Relaxed structures from a DFT study of cyclo[CCH2CH2CH(O)CHCH2CH2CH] adsorbed on Ru(0001)

They can include metastable forms and reference structures, such as a clean host or a free molecule. Learned potentials proposed many of the starting structures, and made any amorphous part.

A slab (C8H11ORu64), relaxed in rev-vdW-DF2 with the first 32 atoms held:
84
Lattice="10.8425 0 0 -5.4212 9.3898 0 0 0 25" pbc="T T F"
Ru 0 1.565 6
Ru 2.711 1.565 6
Ru 5.421 1.565 6
Ru 8.132 1.565 6
Ru -1.355 3.912 6
Ru 1.355 3.912 6
Ru 4.066 3.912 6
Ru 6.777 3.912 6
Ru -2.711 6.26 6
Ru 0 6.26 6
Ru 2.711 6.26 6
Ru 5.421 6.26 6
Ru -4.066 8.607 6
Ru -1.355 8.607 6
Ru 1.355 8.607 6
Ru 4.066 8.607 6
Ru 1.355 0.783 8.138
Ru 4.066 0.783 8.138
Ru 6.777 0.783 8.138
Ru 9.487 0.783 8.138
Ru 0 3.13 8.138
Ru 2.711 3.13 8.138
Ru 5.421 3.13 8.138
Ru 8.132 3.13 8.138
Ru -1.355 5.477 8.138
Ru 1.355 5.477 8.138
Ru 4.066 5.477 8.138
Ru 6.777 5.477 8.138
Ru -2.711 7.825 8.138
Ru 0 7.825 8.138
Ru 2.711 7.825 8.138
Ru 5.421 7.825 8.138
Ru 0.001 6.247 10.234
Ru 2.716 6.247 10.236
Ru 0.014 1.555 10.266
Ru 2.724 1.553 10.275
Ru 5.432 1.552 10.264
Ru 8.142 1.557 10.259
Ru -1.349 3.908 10.269
Ru 1.369 3.914 10.275
Ru 4.083 3.93 10.284
Ru 6.777 3.903 10.264
Ru -2.695 6.252 10.272
Ru 5.416 6.252 10.262
Ru -4.054 8.608 10.27
Ru -1.354 8.6 10.279
Ru 1.364 8.608 10.268
Ru 4.073 8.591 10.283
Ru 4.081 0.726 12.323
Ru 1.364 0.781 12.327
Ru 6.795 0.752 12.316
Ru 9.506 0.795 12.327
Ru -0.025 3.108 12.324
Ru 2.701 3.1 12.337
Ru 5.425 3.093 12.34
Ru 8.167 3.118 12.315
Ru -1.308 5.468 12.327
Ru 6.774 5.466 12.341
Ru -2.686 7.818 12.324
Ru -0.015 7.813 12.314
Ru 5.457 7.884 12.326
Ru 1.375 5.413 12.37
Ru 2.723 7.839 12.366
Ru 4.141 5.549 12.637
C 2.544 5.31 14.061
H 2.239 7.472 14.117
H 6.659 5.277 14.174
O 5.399 2.919 14.301
C 5.49 5.363 14.344
C 3.066 6.635 14.268
H 2.485 3.17 14.448
H 5.925 7.448 14.677
C 2.637 4.141 15.01
C 5.249 4.057 15.116
C 5.387 6.629 15.207
C 3.941 7.076 15.435
H 3.901 8.173 15.516
H 1.747 4.149 15.671
C 3.903 3.99 15.864
H 6.034 3.99 15.907
H 5.929 6.499 16.166
H 3.869 3.003 16.354
H 3.528 6.678 16.376
H 3.912 4.736 16.672

A slab (C8H11ORu64), relaxed in rev-vdW-DF2 with the first 32 atoms held:
84
Lattice="10.8425 0 0 -5.4212 9.3898 0 0 0 25" pbc="T T F"
Ru 0 1.565 6
Ru 2.711 1.565 6
Ru 5.421 1.565 6
Ru 8.132 1.565 6
Ru -1.355 3.912 6
Ru 1.355 3.912 6
Ru 4.066 3.912 6
Ru 6.777 3.912 6
Ru -2.711 6.26 6
Ru 0 6.26 6
Ru 2.711 6.26 6
Ru 5.421 6.26 6
Ru -4.066 8.607 6
Ru -1.355 8.607 6
Ru 1.355 8.607 6
Ru 4.066 8.607 6
Ru 1.355 0.783 8.138
Ru 4.066 0.783 8.138
Ru 6.777 0.783 8.138
Ru 9.487 0.783 8.138
Ru 0 3.13 8.138
Ru 2.711 3.13 8.138
Ru 5.421 3.13 8.138
Ru 8.132 3.13 8.138
Ru -1.355 5.477 8.138
Ru 1.355 5.477 8.138
Ru 4.066 5.477 8.138
Ru 6.777 5.477 8.138
Ru -2.711 7.825 8.138
Ru 0 7.825 8.138
Ru 2.711 7.825 8.138
Ru 5.421 7.825 8.138
Ru -4.065 8.595 10.234
Ru -1.35 8.594 10.236
Ru 5.428 1.549 10.283
Ru 0.002 1.558 10.28
Ru 2.719 1.565 10.268
Ru 8.143 1.565 10.27
Ru -1.342 3.901 10.275
Ru 1.366 3.899 10.264
Ru 4.076 3.905 10.258
Ru 6.791 3.903 10.266
Ru 2.711 6.25 10.264
Ru -2.696 6.261 10.275
Ru 0.016 6.277 10.284
Ru 5.427 6.256 10.269
Ru 1.35 8.599 10.263
Ru 4.082 8.599 10.272
Ru 1.341 0.77 12.314
Ru 6.812 0.842 12.326
Ru 9.511 0.775 12.324
Ru 0.015 3.074 12.323
Ru 2.729 3.1 12.316
Ru 5.44 3.142 12.327
Ru 8.14 3.128 12.327
Ru -1.365 5.447 12.337
Ru 1.358 5.44 12.339
Ru 4.101 5.465 12.315
Ru 6.751 5.456 12.324
Ru 2.708 7.813 12.341
Ru 5.468 7.815 12.328
Ru 4.078 0.796 12.365
Ru -2.691 7.761 12.37
Ru 0.075 7.897 12.638
H 3.596 0.433 14.117
C -1.523 7.66 14.062
H 2.59 7.62 14.175
O 1.323 5.263 14.3
C 1.421 7.708 14.346
C -0.999 8.985 14.268
H -1.586 5.521 14.451
H 7.285 0.4 14.684
C -1.433 6.492 15.012
C 1.177 6.402 15.117
C 1.321 8.973 15.211
C 5.297 0.036 15.434
H 5.261 1.133 15.512
H -2.323 6.503 15.673
C -0.167 6.34 15.866
H 1.963 6.33 15.907
H 1.858 8.838 16.171
H -0.205 5.354 16.359
H -0.541 9.031 16.376
H -0.156 7.088 16.671

A slab (C8H11ORu64), relaxed in rev-vdW-DF2 with the first 32 atoms held:
84
Lattice="10.8425 0 0 -5.4212 9.3898 0 0 0 25" pbc="T T F"
Ru 0 1.565 6
Ru 2.711 1.565 6
Ru 5.421 1.565 6
Ru 8.132 1.565 6
Ru -1.355 3.912 6
Ru 1.355 3.912 6
Ru 4.066 3.912 6
Ru 6.777 3.912 6
Ru -2.711 6.26 6
Ru 0 6.26 6
Ru 2.711 6.26 6
Ru 5.421 6.26 6
Ru -4.066 8.607 6
Ru -1.355 8.607 6
Ru 1.355 8.607 6
Ru 4.066 8.607 6
Ru 1.355 0.783 8.138
Ru 4.066 0.783 8.138
Ru 6.777 0.783 8.138
Ru 9.487 0.783 8.138
Ru 0 3.13 8.138
Ru 2.711 3.13 8.138
Ru 5.421 3.13 8.138
Ru 8.132 3.13 8.138
Ru -1.355 5.477 8.138
Ru 1.355 5.477 8.138
Ru 4.066 5.477 8.138
Ru 6.777 5.477 8.138
Ru -2.711 7.825 8.138
Ru 0 7.825 8.138
Ru 2.711 7.825 8.138
Ru 5.421 7.825 8.138
Ru 5.432 1.563 10.248
Ru 6.783 3.917 10.234
Ru -1.348 8.612 10.235
Ru 2.717 1.546 10.29
Ru 0.002 1.563 10.266
Ru 8.133 1.557 10.269
Ru -1.34 3.918 10.281
Ru 1.349 3.913 10.278
Ru 4.078 3.911 10.269
Ru -2.709 6.249 10.264
Ru 0.009 6.244 10.271
Ru 2.711 6.253 10.263
Ru 5.428 6.255 10.273
Ru -4.069 8.615 10.27
Ru 1.351 8.614 10.278
Ru 4.066 8.605 10.264
Ru 9.446 0.775 12.323
Ru -0.038 3.146 12.329
Ru 8.145 3.145 12.314
Ru 2.709 3.155 12.332
Ru 6.754 5.44 12.327
Ru -1.364 5.454 12.328
Ru 1.349 5.479 12.329
Ru 4.067 5.51 12.328
Ru -2.697 7.829 12.319
Ru 0.025 7.794 12.325
Ru 2.723 7.819 12.331
Ru 5.399 7.799 12.323
Ru 1.338 0.782 12.376
Ru 6.794 0.778 12.417
Ru 5.388 3.122 12.362
Ru 4.024 0.761 12.492
C 4.838 2.012 13.994
H -2.544 8.006 14.128
H -0.183 7.676 14.325
C -1.925 9.017 14.252
O 1.355 0.794 14.351
C 6.042 1.264 14.424
H 3.02 3.193 14.393
H 6.839 1.919 14.826
C 3.813 2.6 14.947
C -0.673 8.485 14.964
C 2.477 0.397 15.11
C 5.837 0.087 15.375
H 1.365 8.928 15.491
H 4.295 3.382 15.567
C 3.077 1.603 15.847
H -0.972 7.875 15.842
H -3.324 9.095 15.898
H 5.603 0.492 16.379
H 2.248 2.119 16.358
H 3.754 1.235 16.633

A slab (C8H11ORu64), relaxed in rev-vdW-DF2 with the first 32 atoms held:
84
Lattice="10.8425 0 0 -5.4212 9.3898 0 0 0 25" pbc="T T F"
Ru 0 1.565 6
Ru 2.711 1.565 6
Ru 5.421 1.565 6
Ru 8.132 1.565 6
Ru -1.355 3.912 6
Ru 1.355 3.912 6
Ru 4.066 3.912 6
Ru 6.777 3.912 6
Ru -2.711 6.26 6
Ru 0 6.26 6
Ru 2.711 6.26 6
Ru 5.421 6.26 6
Ru -4.066 8.607 6
Ru -1.355 8.607 6
Ru 1.355 8.607 6
Ru 4.066 8.607 6
Ru 1.355 0.783 8.138
Ru 4.066 0.783 8.138
Ru 6.777 0.783 8.138
Ru 9.487 0.783 8.138
Ru 0 3.13 8.138
Ru 2.711 3.13 8.138
Ru 5.421 3.13 8.138
Ru 8.132 3.13 8.138
Ru -1.355 5.477 8.138
Ru 1.355 5.477 8.138
Ru 4.066 5.477 8.138
Ru 6.777 5.477 8.138
Ru -2.711 7.825 8.138
Ru 0 7.825 8.138
Ru 2.711 7.825 8.138
Ru 5.421 7.825 8.138
Ru 2.71 6.266 10.237
Ru 0.006 1.561 10.265
Ru 2.725 1.556 10.262
Ru 5.419 1.568 10.252
Ru 8.137 1.557 10.269
Ru -1.337 3.911 10.278
Ru 1.366 3.914 10.291
Ru 4.076 3.916 10.252
Ru 6.753 3.898 10.28
Ru 5.416 6.237 10.26
Ru -2.693 6.262 10.257
Ru 0.013 6.256 10.275
Ru -4.051 8.599 10.261
Ru -1.346 8.592 10.258
Ru 1.364 8.61 10.287
Ru 4.072 8.603 10.274
Ru 1.321 0.763 12.321
Ru 4.032 0.757 12.338
Ru 9.511 0.763 12.325
Ru 0.028 3.13 12.326
Ru 2.679 3.091 12.34
Ru 8.175 3.133 12.328
Ru -1.31 5.495 12.328
Ru 1.36 5.494 12.332
Ru 6.804 5.473 12.329
Ru 0.009 7.806 12.326
Ru 2.738 7.813 12.332
Ru 5.422 7.84 12.318
Ru -2.677 7.857 12.316
Ru 6.796 0.79 12.354
Ru 4.122 5.49 12.401
Ru 5.452 3.158 12.644
O 4.054 2.027 13.957
C 5.053 4.756 14.094
H 6.8 1.191 14.235
H 8.417 2.994 14.323
C 6.358 2.264 14.357
C 6.38 5.335 14.408
H 6.304 6.376 14.782
H 3.105 4.292 14.927
C 7.493 3.058 14.993
C 5.016 2.037 15.065
C 4.145 4.406 15.27
C 7.276 4.535 15.349
H -2.575 5.018 15.405
H 4.964 1.047 15.554
H 7.883 2.521 15.883
C 4.55 3.121 16.025
H 4.152 5.266 15.966
H 6.855 4.605 16.371
H 3.671 2.74 16.57
H 5.334 3.302 16.775

A slab (C8H11ORu64), relaxed in rev-vdW-DF2 with the first 32 atoms held:
84
Lattice="10.8425 0 0 -5.4212 9.3898 0 0 0 25" pbc="T T F"
Ru 0 1.565 6
Ru 2.711 1.565 6
Ru 5.421 1.565 6
Ru 8.132 1.565 6
Ru -1.355 3.912 6
Ru 1.355 3.912 6
Ru 4.066 3.912 6
Ru 6.777 3.912 6
Ru -2.711 6.26 6
Ru 0 6.26 6
Ru 2.711 6.26 6
Ru 5.421 6.26 6
Ru -4.066 8.607 6
Ru -1.355 8.607 6
Ru 1.355 8.607 6
Ru 4.066 8.607 6
Ru 1.355 0.783 8.138
Ru 4.066 0.783 8.138
Ru 6.777 0.783 8.138
Ru 9.487 0.783 8.138
Ru 0 3.13 8.138
Ru 2.711 3.13 8.138
Ru 5.421 3.13 8.138
Ru 8.132 3.13 8.138
Ru -1.355 5.477 8.138
Ru 1.355 5.477 8.138
Ru 4.066 5.477 8.138
Ru 6.777 5.477 8.138
Ru -2.711 7.825 8.138
Ru 0 7.825 8.138
Ru 2.711 7.825 8.138
Ru 5.421 7.825 8.138
Ru 5.424 1.552 10.245
Ru 2.712 6.273 10.247
Ru 0.006 1.551 10.266
Ru 2.728 1.562 10.256
Ru 8.138 1.561 10.274
Ru -1.351 3.909 10.287
Ru 1.369 3.922 10.266
Ru 4.062 3.929 10.259
Ru 6.776 3.903 10.267
Ru -2.7 6.256 10.287
Ru -0.003 6.255 10.278
Ru 5.421 6.269 10.263
Ru -4.064 8.601 10.274
Ru -1.355 8.604 10.258
Ru 1.365 8.603 10.268
Ru 4.075 8.601 10.267
Ru 6.803 0.769 12.326
Ru 9.472 0.768 12.333
Ru -0.023 3.145 12.318
Ru 5.424 3.142 12.347
Ru 8.147 3.122 12.324
Ru -1.35 5.486 12.336
Ru 1.326 5.521 12.328
Ru 6.808 5.469 12.339
Ru -2.712 7.811 12.33
Ru 0.008 7.812 12.32
Ru 2.714 7.825 12.337
Ru 5.411 7.834 12.339
Ru 1.379 0.807 12.355
Ru 4.112 0.812 12.377
Ru 2.671 3.083 12.366
Ru 4.066 5.507 12.381
O 1.805 2.036 13.999
C 4.217 4.338 14.039
C 5.566 3.894 14.333
H 6.314 4.74 14.372
C 4.045 1.083 14.537
H 6.153 0.84 14.744
H 2.177 4.628 14.692
H -1.486 9.378 14.679
C 2.739 1.717 15.063
C 3.138 4.281 15.114
C 5.36 1.43 15.258
C 5.893 2.879 15.418
H 6.992 2.813 15.492
H 2.215 0.961 15.68
H 3.434 5.066 15.839
C 2.874 2.983 15.907
H 5.327 0.998 16.281
H 1.922 3.132 16.441
H 5.56 3.297 16.386
H 3.636 2.815 16.68
